Relaxed crystal structures

YHf3N3 (P6/mmm), relaxed in r2SCAN:
{"group": "P6/mmm", "cell": {"a": 9.352, "c": 3.072}, "sites": [["Y", "2c", "1/3", "2/3", 0], ["Hf", "6k", 0.3301, 0, 0.5], ["N", "6l", 0.1812, 0.3624, 0]]}

YHf3N3 (R3m), relaxed in r2SCAN:
{"group": "R3m", "cell": {"a": 3.26, "c": 31.927}, "sites": [["Hf", "3a", 0, 0, 0], ["N", "3a", 0, 0, 0.7065], ["Y", "3a", 0, 0, 0.4185], ["N", "3a", 0, 0, 0.1337], ["Hf", "3a", 0, 0, 0.8397], ["N", "3a", 0, 0, 0.5449], ["Hf", "3a", 0, 0, 0.2539]]}

YHf3N3 (I4132), relaxed in r2SCAN:
{"group": "I4_132", "cell": {"a": 9.242}, "sites": [["Y", "8b", 0.875, 0.875, 0.875], ["Hf", "24g", 0.125, 0.1311, 0.3811], ["N", "24h", 0.125, 0.3658, 0.8842]]}

YHf3N3 (R3m), relaxed in r2SCAN:
{"group": "R3m", "cell": {"a": 3.237, "c": 32.324}, "sites": [["Hf", "3a", 0, 0, 0], ["N", "3a", 0, 0, 0.3737], ["Y", "3a", 0, 0, 0.7511], ["N", "3a", 0, 0, 0.1331], ["Hf", "3a", 0, 0, 0.5054], ["N", "3a", 0, 0, 0.8763], ["Hf", "3a", 0, 0, 0.2526]]}

YHf3N3 (P21/m), relaxed in r2SCAN:
{"group": "P2_1/m", "cell": {"a": 5.688, "b": 3.259, "c": 11.252, "beta": 110.04}, "sites": [["N", "2e", 0.23, 0.25, 0.0053], ["Y", "2e", 0.6697, 0.25, 0.1293], ["Hf", "2e", 0.1701, 0.75, 0.1321], ["N", "2e", 0.0968, 0.25, 0.2535], ["N", "2e", 0.5749, 0.75, 0.2575], ["Hf", "2e", 0.5052, 0.25, 0.3811], ["Hf", "2e", 0.0045, 0.75, 0.3803]]}

YHf3N3 (R-3m), relaxed in r2SCAN:
{"group": "R-3m", "cell": {"a": 3.263, "c": 63.79}, "sites": [["Hf", "3a", 0, 0, 0], ["N", "6c", 0, 0, 0.3531], ["Hf", "6c", 0, 0, 0.7073], ["Hf", "6c", 0, 0, 0.0804], ["N", "6c", 0, 0, 0.4335], ["Y", "6c", 0, 0, 0.7896], ["N", "6c", 0, 0, 0.1475], ["Hf", "3b", 0, 0, 0.5]]}

YHf3N3 (R3m), relaxed in r2SCAN:
{"group": "R3m", "cell": {"a": 3.275, "c": 63.538}, "sites": [["Y", "3a", 0, 0, 0], ["N", "3a", 0, 0, 0.3573], ["Hf", "3a", 0, 0, 0.7091], ["Hf", "3a", 0, 0, 0.0837], ["N", "3a", 0, 0, 0.4358], ["Y", "3a", 0, 0, 0.7926], ["N", "3a", 0, 0, 0.1505], ["Hf", "3a", 0, 0, 0.5023], ["N", "3a", 0, 0, 0.8562], ["Hf", "3a", 0, 0, 0.2106], ["N", "3a", 0, 0, 0.5631], ["Hf", "3a", 0, 0, 0.9168], ["Hf", "3a", 0, 0, 0.2907], ["N", "3a", 0, 0, 0.6427]]}

YHf3N3 (R3m), relaxed in r2SCAN:
{"group": "R3m", "cell": {"a": 6.537, "c": 31.764}, "sites": [["Hf", "3a", 0, 0, 0], ["Hf", "9b", 0.5002, 0.4998, -0.0001], ["N", "3a", 0, 0, 0.7061], ["N", "9b", 0.5066, 0.4934, 0.7082], ["Hf", "3a", 0, 0, 0.4169], ["Y", "9b", 0.5003, 0.4997, 0.4178], ["N", "3a", 0, 0, 0.1328], ["N", "9b", 0.4884, 0.5116, 0.1294], ["Y", "3a", 0, 0, 0.8375], ["Hf", "9b", 0.5004, 0.4996, 0.8386], ["N", "3a", 0, 0, 0.5443], ["N", "9b", 0.5055, 0.4945, 0.5451], ["Hf", "3a", 0, 0, 0.2541], ["Hf", "9b", 0.5, 0.5, 0.2537]]}

YHf3N3 (P2/m), relaxed in r2SCAN:
{"group": "P2/m", "cell": {"a": 5.684, "b": 3.265, "c": 11.247, "beta": 109.98}, "sites": [["N", "1a", 0, 0, 0], ["N", "1e", 0.5, 0.5, 0], ["Y", "2m", 0.4208, 0, 0.131], ["Hf", "2n", 0.923, 0.5, 0.1322], ["N", "2m", 0.8514, 0, 0.2519], ["N", "2n", 0.3219, 0.5, 0.2588], ["Hf", "2m", 0.255, 0, 0.3826], ["Hf", "2n", 0.7573, 0.5, 0.3801]]}

YHf3N3 (Pnnm), relaxed in r2SCAN:
{"group": "Pnnm", "cell": {"a": 5.641, "b": 21.247, "c": 3.267}, "sites": [["Y", "2a", 0, 0, 0], ["Y", "2c", 0, 0.5, 0], ["Hf", "4g", 0.3152, 0.2465, 0], ["Hf", "4g", 0.3281, 0.6281, 0], ["Hf", "4g", 0.3454, 0.8705, 0], ["N", "4g", 0.0013, 0.3109, 0], ["N", "4g", 0.3326, 0.0703, 0], ["N", "4g", 0.3359, 0.4287, 0]]}

YHf3N3 (R-3m), relaxed in r2SCAN:
{"group": "R-3m", "cell": {"a": 3.263, "c": 63.777}, "sites": [["Hf", "6c", 0, 0, 0.6869], ["N", "6c", 0, 0, 0.0398], ["Y", "6c", 0, 0, 0.3959], ["N", "6c", 0, 0, 0.7536], ["Hf", "6c", 0, 0, 0.1065], ["N", "6c", 0, 0, 0.4592], ["Hf", "6c", 0, 0, 0.8136]]}

YHf3N3 (R-3m), relaxed in r2SCAN:
{"group": "R-3m", "cell": {"a": 3.266, "c": 127.454}, "sites": [["Y", "6c", 0, 0, 0.0919], ["Y", "6c", 0, 0, 0.198], ["Hf", "6c", 0, 0, 0.1565], ["Hf", "6c", 0, 0, 0.2631], ["Hf", "6c", 0, 0, 0.3033], ["Hf", "6c", 0, 0, 0.3435], ["Hf", "6c", 0, 0, 0.3835], ["Hf", "6c", 0, 0, 0.4469], ["N", "6c", 0, 0, 0.0201], ["N", "6c", 0, 0, 0.0605], ["N", "6c", 0, 0, 0.1232], ["N", "6c", 0, 0, 0.2296], ["N", "6c", 0, 0, 0.4135], ["N", "6c", 0, 0, 0.4802]]}
